Relaxed surfaces of Sr4MgV3O13 (P-1)

Miller indices refer to the conventional cell with roughly a = 9.9 Å, b = 7.3 Å, c = 9.9 Å, alpha = 90.5°, beta = 119.6°, gamma = 90.0°. A slab's termination, or an adsorbate's site, needn't be the most stable one. Unless it was free, the lattice is the bulk crystal's, which may come from another functional.

A (010) slab (4 Mg, 52 O, 16 Sr and 12 V atoms), relaxed in r2SCAN+U:
84
Lattice="9.8393 0 0 4.866 8.6572 0 0 0 30.1154" pbc="T T F"
Sr 5.346 3.023 6.667
O 5.618 5.548 6.889
O 6.86 1.113 7.057
O 1.707 1.541 7.603
O 3.444 3.9 7.775
O 10.962 7.28 8.105
O 10.448 3.986 8.195
Sr 13.369 6.432 8.166
V 6.036 0.291 8.322
V 2.018 3.058 8.34
V 6.549 5.454 8.307
O 4.453 0.989 8.417
O 6.973 3.773 8.355
O 7.806 6.622 8.435
Sr 8.824 1.98 8.523
O 5.167 8.386 8.632
Mg 7.269 8.617 8.702
O 5.427 5.634 9.591
O 6.943 0.713 9.734
Sr 9.823 5.75 9.852
O 2.297 2.777 9.981
Sr 4.808 3.064 10.208
O 12.365 6.416 10.435
O 9.094 3.02 10.688
O 7.42 8.425 10.679
Mg 12.112 8.315 11.443
O 10.11 7.826 11.622
O 8.095 5.38 11.709
O 9.229 0.087 11.799
O 6.517 3.078 11.915
V 8.102 3.661 11.926
V 12.518 5.597 11.95
Sr 5.934 6.682 11.887
V 8.604 8.65 11.918
O 4.097 4.675 12.02
O 3.894 1.673 12.132
Sr 10.995 2.149 12.137
O 11.104 4.696 12.182
O 12.552 6.907 13.059
O 7.88 7.971 13.27
O 8.879 3.328 13.401
Sr 9.578 6.043 13.73
Sr 4.951 3.104 13.884
O 5.652 5.819 14.213
O 6.649 1.176 14.344
O 1.981 2.24 14.555
O 3.427 4.452 15.434
Sr 13.375 6.999 15.478
O 10.637 7.474 15.481
O 10.433 4.471 15.593
V 5.927 0.496 15.696
Sr 8.596 2.466 15.727
V 2.013 3.55 15.664
V 6.428 5.485 15.688
O 8.014 6.068 15.7
O 0.436 0.404 15.813
O 6.434 3.767 15.906
O 4.421 1.32 15.993
Mg 2.419 0.832 16.172
O 7.113 0.719 16.933
O 5.437 6.127 16.926
O 2.166 2.731 17.179
Sr 9.723 6.082 17.406
O 12.234 6.37 17.633
Sr 4.708 3.396 17.763
O 7.586 8.433 17.881
O 9.104 3.512 18.022
Mg 7.262 0.528 18.911
O 9.364 0.759 18.981
Sr 5.707 7.165 19.092
O 6.725 2.524 19.178
O 10.079 8.16 19.194
V 3.629 0.199 19.292
V 7.982 3.692 19.306
O 7.557 5.372 19.26
V 12.513 6.088 19.274
Sr 11.001 2.714 19.448
O 4.082 5.16 19.42
O 3.568 1.866 19.509
O 11.085 5.247 19.837
O 12.823 7.605 20.011
O 7.673 8.032 20.557
O 8.913 3.597 20.725
Sr 9.184 6.122 20.948

A (010) slab with H added as an adsorbate (1 H, 4 Mg, 52 O, 16 Sr and 12 V atoms, net moment 1 μB), relaxed in r2SCAN+U with the first 25 atoms held:
85
Lattice="9.8393 0 0 4.866 8.6572 0 0 0 30.1154" pbc="T T F"
Sr 5.346 3.023 6.667
O 5.618 5.548 6.889
O 6.86 1.113 7.057
O 1.707 1.541 7.603
O 3.444 3.9 7.775
O 10.962 7.28 8.105
O 10.448 3.986 8.195
Sr 13.369 6.432 8.166
V 6.036 0.291 8.322
V 2.018 3.058 8.34
V 6.549 5.454 8.307
O 4.453 0.989 8.417
O 6.973 3.773 8.355
O 7.806 6.622 8.435
Sr 8.824 1.98 8.523
O 5.167 8.386 8.632
Mg 7.269 8.617 8.702
O 5.427 5.634 9.591
O 6.943 0.713 9.734
Sr 9.823 5.75 9.852
O 2.297 2.777 9.981
Sr 4.808 3.064 10.208
O 12.365 6.416 10.435
O 9.094 3.02 10.688
O 7.42 8.425 10.679
Mg 12.114 8.315 11.442
O 10.112 7.826 11.623
O 8.096 5.381 11.708
O 9.231 0.086 11.797
O 6.519 3.078 11.915
V 8.104 3.663 11.927
V 12.519 5.597 11.95
Sr 5.935 6.681 11.885
V 8.605 8.651 11.917
O 4.098 4.674 12.022
O 3.899 1.673 12.13
Sr 10.995 2.149 12.133
O 11.104 4.697 12.182
O 12.554 6.909 13.058
O 7.882 7.975 13.272
O 8.881 3.331 13.402
Sr 9.58 6.049 13.73
Sr 4.959 3.1 13.888
O 5.657 5.812 14.208
O 6.67 1.186 14.363
O 2.007 2.246 14.537
O 3.438 4.465 15.43
Sr 13.379 7.007 15.473
O 10.655 7.482 15.48
V 2.028 3.556 15.647
O 10.449 4.477 15.577
V 5.953 0.501 15.715
Sr 8.606 2.481 15.735
V 6.429 5.483 15.686
O 8.014 6.067 15.699
O 0.45 0.409 15.792
O 6.436 3.767 15.91
O 4.443 1.321 16.01
Mg 2.433 0.836 16.154
O 7.149 0.708 16.949
O 5.432 6.129 16.921
O 2.178 2.735 17.159
Sr 9.737 6.084 17.399
O 12.249 6.454 17.66
Sr 4.71 3.415 17.782
O 7.552 8.444 17.871
O 9.085 3.555 18.008
Mg 7.253 0.504 18.931
Sr 5.712 7.139 19.087
O 6.728 2.51 19.18
O 10.046 8.157 19.159
V 3.608 0.205 19.278
O 9.392 0.802 19.285
V 7.977 3.69 19.308
O 7.524 5.366 19.28
V 12.465 6.092 19.298
Sr 10.999 2.714 19.411
O 4.053 5.184 19.447
O 3.569 1.873 19.499
O 11.029 5.215 19.767
O 12.649 7.565 20.132
H 9.209 0.551 20.2
O 7.662 8.036 20.549
O 8.909 3.601 20.724
Sr 9.178 6.125 20.934

A (010) slab with H added as an adsorbate (1 H, 4 Mg, 52 O, 16 Sr and 12 V atoms, net moment 1 μB), relaxed in r2SCAN+U with the first 25 atoms held:
85
Lattice="9.8393 0 0 4.866 8.6572 0 0 0 30.1154" pbc="T T F"
Sr 5.346 3.023 6.667
O 5.618 5.548 6.889
O 6.86 1.113 7.057
O 1.707 1.541 7.603
O 3.444 3.9 7.775
O 10.962 7.28 8.105
O 10.448 3.986 8.195
Sr 13.369 6.432 8.166
V 6.036 0.291 8.322
V 2.018 3.058 8.34
V 6.549 5.454 8.307
O 4.453 0.989 8.417
O 6.973 3.773 8.355
O 7.806 6.622 8.435
Sr 8.824 1.98 8.523
O 5.167 8.386 8.632
Mg 7.269 8.617 8.702
O 5.427 5.634 9.591
O 6.943 0.713 9.734
Sr 9.823 5.75 9.852
O 2.297 2.777 9.981
Sr 4.808 3.064 10.208
O 12.365 6.416 10.435
O 9.094 3.02 10.688
O 7.42 8.425 10.679
Mg 12.113 8.317 11.443
O 10.111 7.83 11.623
O 8.092 5.383 11.701
O 9.229 0.092 11.8
O 6.516 3.081 11.912
V 8.1 3.666 11.921
Sr 5.931 6.686 11.888
V 8.602 8.651 11.918
O 4.103 4.681 12.021
V 12.521 5.601 11.952
O 3.888 1.675 12.138
Sr 10.995 2.152 12.143
O 11.108 4.696 12.187
O 12.557 6.914 13.056
O 7.88 7.966 13.268
O 8.878 3.341 13.398
Sr 9.577 6.041 13.728
Sr 4.956 3.112 13.885
O 5.645 5.843 14.224
O 6.641 1.191 14.335
O 1.953 2.211 14.584
O 3.414 4.454 15.398
Sr 13.368 7.003 15.486
O 10.644 7.473 15.466
O 10.436 4.468 15.595
V 5.939 0.493 15.69
Sr 8.566 2.522 15.714
V 2.014 3.546 15.669
V 6.418 5.503 15.699
O 8.014 6.056 15.698
O 0.439 0.455 15.906
O 6.41 3.781 15.917
O 4.436 1.313 16.015
Mg 2.442 0.829 16.208
O 7.153 0.698 16.905
O 5.443 6.17 16.935
O 2.201 2.744 17.19
Sr 9.724 6.094 17.41
O 12.236 6.385 17.632
H 9.719 0.836 17.796
Sr 4.734 3.348 17.799
O 7.595 8.396 17.894
O 9.11 3.576 18.005
O 9.506 0.715 18.735
Mg 7.403 0.48 18.883
O 6.797 2.452 19.157
Sr 5.697 7.126 19.163
O 10.067 8.106 19.201
V 3.634 0.161 19.309
V 8.003 3.672 19.306
O 7.521 5.334 19.321
V 12.505 6.061 19.271
Sr 11.021 2.701 19.433
O 4.071 5.119 19.413
O 3.586 1.833 19.521
O 11.071 5.222 19.812
O 12.801 7.553 20.04
O 7.679 8.002 20.584
O 8.951 3.54 20.71
Sr 9.199 6.098 20.957

A (010) slab with H added as an adsorbate (1 H, 4 Mg, 52 O, 16 Sr and 12 V atoms, net moment 1 μB), relaxed in r2SCAN+U with the first 25 atoms held:
85
Lattice="9.8393 0 0 4.866 8.6572 0 0 0 30.1154" pbc="T T F"
Sr 5.346 3.023 6.667
O 5.618 5.548 6.889
O 6.86 1.113 7.057
O 1.707 1.541 7.603
O 3.444 3.9 7.775
O 10.962 7.28 8.105
O 10.448 3.986 8.195
Sr 13.369 6.432 8.166
V 6.036 0.291 8.322
V 2.018 3.058 8.34
V 6.549 5.454 8.307
O 4.453 0.989 8.417
O 6.973 3.773 8.355
O 7.806 6.622 8.435
Sr 8.824 1.98 8.523
O 5.167 8.386 8.632
Mg 7.269 8.617 8.702
O 5.427 5.634 9.591
O 6.943 0.713 9.734
Sr 9.823 5.75 9.852
O 2.297 2.777 9.981
Sr 4.808 3.064 10.208
O 12.365 6.416 10.435
O 9.094 3.02 10.688
O 7.42 8.425 10.679
Mg 12.107 8.317 11.456
O 10.111 7.807 11.615
O 8.103 5.39 11.713
O 9.227 0.075 11.816
O 6.513 3.101 11.933
V 8.104 3.671 11.922
V 12.516 5.595 11.95
Sr 5.931 6.667 11.904
V 8.609 8.639 11.913
O 4.09 4.664 12.024
O 3.915 1.659 12.099
Sr 11 2.148 12.115
O 11.101 4.692 12.162
O 12.538 6.883 13.083
O 7.897 7.979 13.285
O 8.908 3.329 13.378
Sr 9.627 6.044 13.722
Sr 4.883 3.074 13.89
O 5.587 5.805 14.229
O 6.575 1.094 14.25
O 2.126 2.288 14.468
Sr 8.58 2.472 15.643
O 10.453 4.419 15.592
O 3.431 4.474 15.605
O 8.004 5.984 15.626
Sr 13.401 7.005 15.586
O 10.732 7.4 15.56
O 0.457 0.375 15.725
V 5.946 0.453 15.663
V 2.042 3.508 15.67
V 6.406 5.424 15.667
O 6.394 3.707 15.86
O 4.431 1.233 15.993
Mg 2.445 0.761 16.114
O 7.167 0.799 16.83
O 5.474 6.061 16.949
O 2.159 2.587 17.117
Sr 9.654 5.999 17.363
Sr 4.732 3.331 17.845
O 9.05 3.308 17.943
O 7.497 8.394 17.875
O 12.666 7.093 18.175
Mg 7.25 0.357 18.772
O 10.117 8.137 18.993
O 11.089 4.968 19.147
Sr 5.763 6.992 19.144
V 3.655 0.113 19.235
O 6.745 2.436 19.199
O 7.657 5.28 19.171
Sr 10.953 2.467 19.313
V 8.025 3.591 19.278
O 3.562 1.773 19.502
V 12.473 5.971 19.473
O 9.214 0.5 19.572
O 4.103 5.105 19.573
H 9.043 0.643 20.51
O 7.836 7.879 20.517
O 9.047 3.508 20.647
Sr 9.571 6.056 20.833
O 12.009 6.762 20.881

A (010) slab (4 Mg, 52 O, 16 Sr and 12 V atoms), relaxed in r2SCAN+U with the first 25 atoms held:
84
Lattice="9.8393 0 0 4.866 8.6572 0 0 0 30.1154" pbc="T T F"
Sr 5.346 3.023 6.667
O 5.618 5.548 6.889
O 6.86 1.113 7.057
O 1.707 1.541 7.603
O 3.444 3.9 7.775
O 10.962 7.28 8.105
O 10.448 3.986 8.195
Sr 13.369 6.432 8.166
V 6.036 0.291 8.322
V 2.018 3.058 8.34
V 6.549 5.454 8.307
O 4.453 0.989 8.417
O 6.973 3.773 8.355
O 7.806 6.622 8.435
Sr 8.824 1.98 8.523
O 5.167 8.386 8.632
Mg 7.269 8.617 8.702
O 5.427 5.634 9.591
O 6.943 0.713 9.734
Sr 9.823 5.75 9.852
O 2.297 2.777 9.981
Sr 4.808 3.064 10.208
O 12.365 6.416 10.435
O 9.094 3.02 10.688
O 7.42 8.425 10.679
Mg 12.107 8.313 11.457
O 10.112 7.805 11.614
O 8.112 5.391 11.724
O 9.228 0.066 11.82
O 6.514 3.109 11.939
V 8.108 3.67 11.927
V 12.513 5.591 11.948
Sr 5.935 6.659 11.906
V 8.611 8.639 11.91
O 4.089 4.662 12.025
O 3.922 1.658 12.089
Sr 10.999 2.145 12.111
O 11.098 4.686 12.149
O 12.521 6.87 13.092
O 7.901 7.989 13.289
O 8.917 3.315 13.377
Sr 9.655 6.055 13.716
Sr 4.869 3.064 13.889
O 6.587 1.075 14.248
O 5.553 5.821 14.234
O 2.155 2.325 14.444
Sr 8.59 2.471 15.644
O 10.455 4.427 15.588
V 6.403 5.42 15.648
O 7.998 5.981 15.576
Sr 13.415 7.01 15.613
O 10.745 7.396 15.593
O 0.466 0.363 15.711
V 5.951 0.454 15.666
V 2.042 3.514 15.672
O 3.436 4.479 15.656
O 6.399 3.702 15.829
O 4.433 1.241 15.972
Mg 2.457 0.75 16.106
O 7.152 0.824 16.839
O 5.504 6.038 16.962
O 2.133 2.554 17.096
Sr 9.589 6.013 17.353
Sr 4.748 3.348 17.825
O 7.58 8.339 17.841
O 9.05 3.375 17.926
O 12.859 7.219 18.302
Mg 7.25 0.437 18.8
O 10.171 8.148 19.02
O 11.142 5.043 19.055
V 3.695 0.114 19.216
O 6.761 2.475 19.205
O 7.67 5.314 19.194
Sr 5.784 7.008 19.151
Sr 10.982 2.516 19.301
V 8.043 3.628 19.278
O 9.256 0.546 19.379
O 3.575 1.777 19.451
V 12.528 5.998 19.497
O 4.126 5.088 19.589
O 7.868 7.9 20.503
O 9.096 3.529 20.621
Sr 9.613 6.077 20.831
O 12.031 6.672 20.95
